Relaxed structures: amorphous Zr74Ir26

A learned potential made each cell by melting and quenching, and DFT then relaxed it at 0 K.

A cell of the glass, with its volume free (26 Ir and 74 Zr atoms), relaxed in r2SCAN:
100
Lattice="12.7882 0 0 0 12.7882 0 0 0 12.7882" pbc="T T T"
Zr 5.397 7.428 0.093
Zr 9.872 5.656 0.201
Zr 3.623 9.852 0.205
Zr 6.516 10.516 0.192
Zr 0.617 9.107 0.526
Ir 2.986 1.447 0.601
Zr 10.948 0.558 0.821
Ir 10.974 10.435 0.768
Zr 7.125 4.588 1.14
Ir 8.629 11.867 1.122
Zr 1.204 12.137 1.07
Zr 0.6 2.617 1.298
Zr 0.372 5.945 1.313
Ir 3.052 7.392 1.545
Ir 7.592 7.439 1.607
Ir 8.294 1.809 1.723
Zr 5.12 2.423 1.812
Zr 3.101 4.631 1.771
Zr 10.933 7.914 1.884
Zr 4.177 12.09 1.989
Zr 10.494 3.415 2.336
Zr 8.605 9.706 2.714
Zr 5.412 9.265 2.862
Zr 2.312 9.626 2.956
Zr 6.838 12.56 3.096
Ir 12.296 0.972 3.208
Zr 5.494 6.141 3.18
Zr 11.783 10.917 3.18
Zr 2.467 1.455 3.437
Zr 8.884 6.045 3.387
Ir 0.227 8.022 3.607
Ir 1.176 3.767 3.764
Zr 9.807 0.796 4.022
Ir 1.441 11.846 4.015
Zr 7.341 2.91 4.06
Zr 12.086 5.553 4.297
Zr 2.445 6.67 4.281
Ir 4.876 1.225 4.714
Zr 4.187 3.771 4.656
Ir 9.815 3.932 4.785
Zr 10.852 8.505 4.972
Ir 6.544 10.613 5.088
Zr 3.929 11.447 5.128
Zr 7.39 7.982 5.238
Ir 4.17 8.581 5.279
Ir 7.056 5.168 5.38
Zr 12.09 2.559 5.472
Zr 9.133 10.781 5.51
Zr 1.182 9.635 5.865
Zr 12.382 12.41 5.928
Zr 7.05 0.424 6.119
Zr 1.618 4.485 6.374
Zr 4.85 6.141 6.351
Zr 9.709 6.087 6.448
Zr 2.622 1.431 6.587
Ir 9.684 0.236 6.718
Zr 12.663 7.099 6.86
Zr 9.052 2.862 7.028
Zr 5.836 3.023 7.287
Zr 5.681 9.25 7.377
Ir 11.586 4.43 7.46
Ir 8.906 8.576 7.457
Zr 2.701 7.414 7.626
Ir 3.215 10.342 7.571
Zr 11.3 10.018 7.712
Zr 7.22 6.116 8.082
Zr 4.862 12.472 8.26
Zr 8.15 11.091 8.382
Zr 3.341 4.143 8.614
Zr 0.426 2.598 8.665
Zr 1.483 11.983 8.784
Zr 11.081 0.174 8.853
Ir 3.097 1.547 9.226
Zr 7.739 1.167 9.298
Ir 7.547 3.775 9.427
Zr 0.54 5.587 9.41
Zr 9.972 7.138 9.434
Zr 0.791 8.861 9.489
Zr 10.204 3.977 9.752
Zr 4.725 6.397 9.924
Zr 3.953 9.618 9.977
Ir 10.028 9.745 10.014
Zr 7.071 8.743 10.137
Ir 6.089 11.377 10.362
Zr 5.457 2.948 10.86
Ir 10.76 1.435 11.012
Zr 7.508 5.821 11.186
Zr 11.949 11.142 11.235
Zr 0.61 1.068 11.303
Ir 1.775 10.728 11.277
Zr 8.89 11.975 11.304
Zr 3.685 12.728 11.309
Zr 2.453 3.607 11.599
Zr 11.805 7.456 11.64
Zr 2.28 6.973 11.694
Zr 12.148 3.965 11.867
Zr 8.73 2.721 12.097
Ir 4.794 4.918 12.424
Zr 9.025 8.777 12.372
Zr 6.425 0.614 12.704

A cell of the glass, with its volume free (26 Ir and 74 Zr atoms), relaxed in r2SCAN:
100
Lattice="12.7825 0 0 0 12.7825 0 0 0 12.7825" pbc="T T T"
Zr 4.789 3.909 0.008
Zr 7.543 2.04 0.198
Zr 8.153 7.732 0.519
Zr 8.723 11.005 0.513
Ir 11.607 11.231 0.541
Zr 2.897 1.415 0.717
Zr 12.166 1.174 0.876
Zr 3.06 6.432 0.868
Ir 1.903 3.944 0.974
Zr 3.995 9.432 0.99
Zr 11.464 8.615 1.143
Zr 5.669 12.31 1.352
Zr 0.035 5.833 1.497
Zr 10.241 3.628 1.597
Ir 5.527 6.661 1.746
Zr 1.376 11.243 1.743
Ir 9.639 0.554 1.781
Zr 7.29 4.798 1.89
Ir 6.569 9.865 1.852
Ir 5.38 2.153 1.983
Ir 1.781 8.525 2.343
Ir 9.365 9.191 2.557
Zr 0.551 2.813 2.96
Zr 3.711 3.998 2.998
Zr 9.955 6.588 3.063
Zr 7.77 2.053 3.298
Zr 11.328 11.321 3.29
Zr 3.354 0.569 3.572
Zr 8.12 11.565 3.692
Ir 0.724 0.145 3.825
Zr 3.881 7.571 3.755
Zr 7.111 8.098 3.755
Ir 11.658 4.757 3.869
Zr 12.474 8.163 3.886
Zr 10.657 1.497 4.058
Ir 5.952 0.235 4.156
Zr 5.022 10.552 4.287
Zr 1.387 5.611 4.354
Zr 6.206 5.336 4.54
Zr 1.911 10.665 4.699
Zr 9.163 4.353 5.008
Zr 9.853 8.997 5.159
Zr 5.218 2.409 5.514
Zr 2.121 2.743 5.606
Zr 11.951 3.452 6.243
Zr 3.793 5.309 6.224
Zr 1.881 7.992 6.222
Zr 8.46 1.683 6.296
Zr 5.494 7.66 6.334
Zr 0.107 0.258 6.413
Zr 11.515 6.568 6.406
Ir 7.582 9.577 6.436
Zr 12.243 9.948 6.36
Zr 3.552 0.044 6.545
Zr 9.743 11.741 6.53
Zr 8.323 6.808 6.696
Zr 6.534 12.013 6.75
Zr 6.761 4.206 7.29
Zr 3.984 10.066 7.302
Zr 1.252 5.428 7.815
Ir 1.566 10.904 7.793
Ir 0.833 2.35 8.049
Ir 5.483 1.522 8.144
Zr 9.546 4.21 8.142
Zr 9.994 8.794 8.284
Zr 10.852 1.476 8.503
Zr 3.657 3.335 8.487
Ir 5.834 6.117 8.74
Zr 3.444 7.205 8.814
Zr 6.481 8.91 8.857
Zr 11.784 11.353 8.998
Ir 11.135 6.489 9.121
Zr 0.455 8.465 9.113
Zr 7.892 1.386 9.198
Ir 5.423 11.626 9.217
Zr 2.185 0.507 9.251
Zr 8.53 11.199 9.477
Zr 12.199 4.076 9.649
Zr 8.327 6.418 9.937
Zr 3.189 10.481 10.232
Zr 6.414 3.824 10.339
Ir 3.813 5.166 10.647
Ir 12.515 1.45 10.73
Ir 8.232 8.903 10.92
Zr 4.906 0.966 10.986
Zr 2.016 3.121 11.12
Zr 9.756 3.185 11.135
Zr 1.136 6.115 11.116
Zr 10.875 9.459 11.126
Ir 3.361 8.069 11.317
Zr 10.259 0.181 11.401
Zr 0.664 11.888 11.537
Ir 7.35 12.631 11.532
Zr 6.081 10.297 11.631
Zr 5.696 6.85 11.661
Zr 10.794 6.176 11.864
Ir 8.006 4.917 12.189
Ir 12.123 3.887 12.437
Zr 1.136 8.86 12.374
Ir 3.232 11.759 12.601

A cell of the glass, with its volume free (26 Ir and 74 Zr atoms), relaxed in r2SCAN:
100
Lattice="12.7873 0 0 0 12.7873 0 0 0 12.7873" pbc="T T T"
Zr 6.462 2.71 0.075
Zr 12.638 10.396 0.124
Zr 6.078 5.716 0.347
Ir 2.293 8.616 0.378
Zr 4.647 10.415 0.603
Ir 11.108 0.562 0.83
Ir 9.865 3.155 0.831
Zr 3.382 3.685 0.772
Ir 2.19 11.371 0.92
Zr 8.96 6.55 1.065
Zr 11.489 8.119 1.424
Zr 6.841 8.604 1.446
Zr 9.9 10.834 1.357
Ir 2.527 1.249 1.518
Zr 0.398 2.826 1.549
Zr 1.264 6.385 1.675
Zr 4.131 7.378 1.83
Zr 8.53 0.851 1.904
Zr 11.286 5.133 1.958
Zr 5.53 1.434 2.322
Ir 7.316 11.155 2.27
Ir 5.467 4.326 2.561
Zr 0.121 12.479 2.574
Zr 8.099 3.907 2.653
Zr 1.601 9.511 3.005
Zr 3.672 12.077 3.087
Zr 10.761 2.357 3.321
Ir 11.614 10.183 3.497
Ir 9.448 5.98 3.834
Zr 6.69 6.53 3.845
Zr 2.76 2.319 3.915
Zr 3.428 5.292 3.908
Zr 8.626 9.211 3.879
Zr 5.267 9.479 4.042
Ir 1.591 7.136 4.31
Ir 8.317 1.76 4.444
Zr 10.009 12.185 4.44
Zr 0.161 4.3 4.548
Zr 11.753 7.424 4.472
Zr 6.621 12.336 4.5
Ir 0.241 1.614 4.567
Zr 5.938 3.141 4.962
Ir 2.962 10.763 5.196
Zr 8.991 4.138 5.893
Zr 0.473 12.119 5.89
Zr 3.693 7.487 6.022
Zr 3.879 0.413 6.139
Ir 3.555 3.965 6.143
Ir 6.383 8.347 6.227
Zr 10.841 9.813 6.2
Zr 8.943 7.383 6.325
Zr 11.172 1.849 6.45
Zr 1.102 9.23 6.358
Ir 11.126 5.699 6.461
Zr 1.129 5.987 6.69
Zr 7.766 10.582 6.681
Zr 7.877 1.091 6.996
Zr 6.265 5.659 6.967
Zr 1.649 2.469 7.126
Zr 4.437 10.17 7.359
Zr 10.499 12.189 7.74
Ir 5.818 12.477 7.918
Zr 5.06 2.713 8.012
Ir 1.995 11.313 8.111
Ir 7.594 3.666 8.244
Zr 11.987 4.149 8.522
Zr 11.74 7.46 8.462
Zr 3.366 5.167 8.581
Ir 4.864 7.407 8.657
Ir 9.827 9.547 8.763
Zr 2.257 8.145 8.889
Zr 7.342 8.411 8.943
Zr 9.177 5.79 8.982
Zr 0.061 0.769 9.06
Zr 3.289 0.473 9.234
Zr 9.73 1.998 9.232
Zr 12.544 10.333 9.292
Zr 8.277 11.736 9.538
Ir 0.981 5.622 9.758
Zr 6.645 1.496 10.126
Zr 6.121 5.267 10.08
Zr 5.411 10.984 10.215
Zr 1.908 3.013 10.597
Ir 4.477 3.304 10.938
Zr 2.442 10.659 10.93
Zr 10.324 8.588 11.226
Zr 10.705 12.142 11.154
Zr 4.945 8.202 11.309
Zr 11.323 5.667 11.417
Ir 7.962 6.895 11.384
Zr 0.518 7.872 11.408
Zr 8.63 4.112 11.456
Zr 11.612 2.585 11.573
Zr 3.086 6.019 11.592
Ir 8.916 1.316 11.711
Zr 7.735 9.645 11.725
Zr 0.789 0.428 12.122
Zr 4.07 0.703 12.228
Ir 0.859 4.681 12.491
Zr 6.946 12.373 12.578

A cell of the glass, with its volume free (26 Ir and 74 Zr atoms), relaxed in r2SCAN:
100
Lattice="12.8084 0 0 0 12.8084 0 0 0 12.8084" pbc="T T T"
Ir 11.458 5.16 0.246
Zr 12.42 7.755 0.185
Ir 2.511 3.042 0.487
Ir 9.992 9.476 0.523
Zr 4.571 11.187 0.55
Zr 12.139 11.296 0.456
Zr 12.506 2.704 0.803
Zr 7.373 1.944 0.859
Zr 5.057 7.276 1.069
Zr 1.933 0.147 1.184
Zr 2.285 9.397 1.162
Ir 10.283 1.183 1.485
Zr 2.048 5.819 1.573
Ir 7.411 5.865 1.64
Zr 9.438 3.955 1.707
Zr 4.939 4.155 1.667
Zr 4.711 1.18 2.424
Zr 7.962 8.581 2.35
Zr 6.961 11.657 2.393
Ir 5.399 9.442 2.552
Ir 0.709 7.945 2.813
Zr 10.962 8.533 2.84
Zr 12.112 5.392 2.872
Zr 10.084 11.382 2.85
Zr 1.914 2.949 3.126
Zr 0.461 10.758 3.374
Zr 12.032 0.89 3.539
Zr 8.524 1.248 3.536
Zr 3.766 11.503 3.518
Ir 3.871 5.763 3.563
Ir 1.715 0.318 3.936
Zr 7.27 3.925 3.923
Zr 9.288 6.169 4.056
Zr 6.211 6.899 4.111
Zr 3.21 8.307 4.105
Zr 10.329 3.373 4.494
Zr 4.495 3.487 4.771
Zr 1.584 5.577 4.932
Ir 8.287 11.652 5.043
Zr 6.008 0.543 5.2
Zr 6.049 10.137 5.217
Ir 11.249 10.706 5.206
Zr 12.55 8.254 5.426
Zr 8.959 8.993 5.407
Ir 11.358 5.882 5.778
Zr 2.311 10.578 5.874
Zr 10.237 0.434 6.079
Zr 2.984 1.008 6.097
Zr 0.085 2.793 6.145
Zr 8.095 2.346 6.541
Ir 2.569 3.744 6.574
Zr 4.138 6.128 6.621
Ir 6.495 7.916 6.617
Zr 0.104 12.381 6.65
Zr 7.633 5.547 6.782
Ir 2.152 8.046 6.76
Ir 4.601 11.679 6.984
Zr 5.461 3.415 7.587
Zr 10.436 4.142 7.56
Zr 7.301 12.307 7.688
Zr 10.068 10.646 7.835
Zr 0.298 5.643 7.853
Zr 10.295 7.432 7.888
Zr 4.457 9.103 7.877
Ir 1.456 1.366 8.249
Zr 0.092 9.297 8.266
Zr 4.398 0.975 8.814
Zr 2.363 11.463 8.784
Zr 7.53 8.791 9.044
Zr 9.803 0.814 9.163
Zr 8.121 3.785 9.233
Zr 2.705 3.853 9.199
Zr 12.306 2.634 9.438
Zr 5.671 6.095 9.372
Zr 2.507 7.12 9.379
Ir 8.558 6.368 9.758
Zr 12.255 12.018 9.791
Ir 8.279 11.206 10.027
Ir 5.232 3.304 10.224
Zr 5.418 11.423 10.196
Ir 12.738 7.538 10.269
Zr 7.157 1.284 10.383
Zr 10.936 5.581 10.362
Zr 10.508 9.277 10.619
Zr 1.592 1.355 11.095
Zr 4.426 8.729 11.145
Zr 1.25 9.828 11.138
Zr 0.861 4.9 11.44
Ir 2.972 11.918 11.41
Zr 9.842 2.824 11.648
Ir 6.728 7.283 11.619
Ir 11.808 0.899 11.737
Zr 3.855 5.105 11.826
Zr 7.077 4.558 11.96
Ir 2.244 7.406 12.1
Zr 4.498 1.558 12.217
Zr 7.39 9.734 12.286
Zr 9.405 12.342 12.298
Ir 6.73 12.468 12.532
Zr 9.259 6.835 12.726

A cell of the glass, with its volume free (26 Ir and 74 Zr atoms), relaxed in r2SCAN:
100
Lattice="12.7949 0 0 0 12.7949 0 0 0 12.7949" pbc="T T T"
Zr 3.461 2.356 0.383
Zr 3.803 7.017 0.389
Zr 7.758 2.883 0.495
Zr 10.647 0.896 0.554
Ir 9.307 11.478 0.757
Zr 1.069 0.264 1.001
Zr 8.902 8.918 1.011
Zr 8.678 5.912 1.097
Zr 1.283 4.536 1.412
Zr 5.67 9.554 1.396
Ir 6.218 6.915 1.507
Zr 2.232 9.686 1.55
Zr 10.752 3.862 1.599
Zr 11.843 7.309 1.6
Zr 11.871 10.627 1.642
Zr 7.086 12.505 1.604
Zr 3.754 12.334 2.212
Zr 4.513 4.837 2.4
Ir 1.791 6.817 2.448
Zr 5.592 2.094 2.562
Ir 8.927 1.97 2.688
Zr 2.629 2.263 3.16
Ir 8.252 10.228 3.255
Zr 12.339 2.001 3.382
Ir 9.732 6.242 3.438
Zr 7.523 4.327 3.505
Zr 4.099 7.829 3.52
Zr 10.021 12.435 3.574
Zr 7.301 7.618 3.839
Zr 12.191 5.271 3.939
Ir 3.173 10.271 4.046
Zr 0.82 8.547 4.108
Zr 10.448 8.869 4.101
Zr 1.106 11.984 4.097
Zr 5.978 10.976 4.242
Zr 2.286 5.282 4.67
Zr 10.047 3.276 4.841
Zr 7.415 1.289 4.903
Zr 4.263 0.435 5.025
Zr 4.732 3.324 5.23
Ir 11.684 11.096 5.209
Ir 5.027 6.002 5.262
Zr 1.587 1.998 5.848
Ir 5.346 9.072 5.93
Ir 8.78 12.089 5.912
Zr 9.435 6.489 6.129
Zr 8.118 9.506 6.26
Zr 11.444 0.872 6.371
Ir 12.593 3.799 6.371
Zr 7.6 4.094 6.664
Zr 0.686 9.682 6.719
Zr 3.453 10.9 6.697
Zr 0.011 6.511 6.768
Zr 3.316 7.537 6.815
Ir 10.941 8.664 6.818
Ir 6.914 7.157 6.905
Zr 6.26 12.011 7.157
Ir 5.953 2.056 7.382
Zr 2.366 4.539 7.832
Zr 10.573 11.13 7.819
Zr 3.483 1.199 7.922
Zr 8.526 1.208 7.907
Zr 10.41 3.861 7.872
Zr 5.282 5.08 7.87
Zr 0.788 12.1 8.554
Ir 10.516 6.564 8.726
Zr 0.589 2.371 8.777
Zr 5.722 9.142 8.767
Ir 1.439 6.99 9.016
Zr 7.933 6.097 9.074
Zr 8.862 8.95 9.245
Zr 2.496 9.41 9.19
Ir 8.239 11.509 9.181
Zr 12.164 8.753 9.378
Zr 10.929 0.989 9.647
Ir 3.931 11.51 9.562
Ir 4.219 3.192 9.715
Zr 7.162 3.162 9.828
Zr 12.495 5.191 9.763
Zr 5.735 0.503 9.891
Zr 3.992 6.76 10.02
Zr 2.546 1.012 10.754
Zr 9.999 3.714 11.145
Zr 2.317 4.423 11.109
Zr 10.57 10.967 11.236
Zr 8.416 0.585 11.286
Ir 12.736 0.147 11.361
Zr 10.222 7.083 11.424
Ir 7.771 5.159 11.539
Ir 4.096 9.087 11.491
Zr 7.051 10.636 11.471
Zr 1.307 10.701 11.599
Zr 6.658 7.665 11.667
Zr 1.226 7.402 11.786
Zr 5.3 4.403 11.972
Zr 0.04 2.7 12.058
Ir 12.039 9.041 12.261
Zr 4.282 11.684 12.306
Ir 12.097 5.364 12.444
Ir 5.871 1.146 12.473

A cell of the glass, with its volume free (26 Ir and 74 Zr atoms), relaxed in r2SCAN:
100
Lattice="12.7567 0 0 0 12.7567 0 0 0 12.7567" pbc="T T T"
Zr 8.042 7.248 0.003
Zr 12.58 7.436 0.002
Zr 5.361 2.138 0.112
Ir 5.204 4.981 0.148
Ir 10.068 5.112 0.673
Ir 5.643 9.833 0.703
Zr 2.641 5.9 0.907
Ir 1.425 11.488 1.041
Zr 2.598 8.974 1.139
Zr 8.28 9.821 1.236
Zr 9.599 12.651 1.307
Zr 0.066 1.081 1.543
Zr 11.77 10.208 1.511
Zr 12.63 4.659 1.574
Zr 2.7 2.801 1.748
Zr 3.978 11.921 1.76
Ir 10.557 2.387 1.989
Zr 7.79 2.457 1.955
Zr 5.285 7.407 2.049
Ir 7.547 5.263 2.105
Zr 10.558 7.394 2.199
Ir 0.667 7.484 2.638
Ir 4.998 1.433 2.694
Zr 5.159 4.198 2.659
Zr 6.904 12.023 2.937
Ir 4.522 9.805 3.245
Zr 9.803 4.618 3.451
Zr 7.86 7.421 3.538
Zr 1.712 10.548 3.554
Zr 11.898 12.185 3.743
Zr 9.416 10.401 3.812
Zr 2.354 4.794 3.947
Zr 2.068 0.84 4.13
Zr 12.458 2.819 4.067
Zr 2.949 7.816 4.236
Zr 9.492 1.384 4.345
Zr 11.951 8.941 4.591
Zr 12.472 5.839 4.736
Ir 6.817 1.302 4.767
Zr 5.392 6.004 4.944
Zr 4.662 12.138 5.035
Ir 9.934 6.832 5.068
Zr 6.28 9.429 5.215
Zr 4.429 2.72 5.278
Zr 7.511 3.802 5.471
Ir 1.688 2.989 5.936
Ir 3.212 10.001 6.035
Zr 0.784 11.141 6.262
Zr 7.646 11.848 6.349
Ir 2.979 5.579 6.501
Zr 9.325 9.151 6.472
Zr 10.586 11.987 6.472
Zr 10.392 3.789 6.59
Zr 12.445 1.472 6.8
Zr 1.131 7.798 6.751
Ir 8.904 1.604 6.902
Zr 7.763 6.589 6.93
Zr 4.593 7.841 7.119
Zr 2.828 0.382 7.265
Zr 6.195 1.506 7.648
Zr 10.88 6.713 7.571
Zr 5.519 4.721 7.699
Zr 0.598 4.767 7.695
Ir 11.873 9.478 7.776
Ir 7.037 9.147 7.944
Zr 5.094 10.98 8.017
Zr 3.23 3.093 8.24
Zr 2.303 9.736 8.72
Zr 8.339 3.975 8.85
Zr 9.384 10.892 8.987
Zr 12.414 11.885 8.966
Zr 10.277 1.351 9.173
Zr 2.933 6.344 9.249
Ir 11.381 3.985 9.255
Ir 9.257 8.103 9.42
Ir 6.927 12.12 9.544
Ir 4.675 8.507 9.625
Zr 12.61 7.827 9.708
Zr 0.601 2.069 9.797
Ir 2.265 12.291 9.779
Zr 6.886 6.564 9.886
Zr 4.707 0.833 10.141
Ir 5.887 3.545 10.104
Zr 10.152 5.964 10.804
Zr 7.141 9.572 10.788
Zr 7.765 1.485 10.905
Zr 0.543 5.122 10.975
Zr 3.398 3.782 11.252
Ir 2.184 8.052 11.308
Zr 4.03 10.558 11.358
Zr 0.818 10.343 11.473
Ir 9.193 11.871 11.501
Zr 10.363 9.418 11.593
Zr 11.743 12.737 11.718
Zr 10.814 2.967 11.991
Zr 4.794 7.459 11.994
Zr 2.428 0.652 12.148
Zr 7.715 4.349 12.073
Ir 0.945 2.903 12.401
Zr 6.626 12.171 12.61
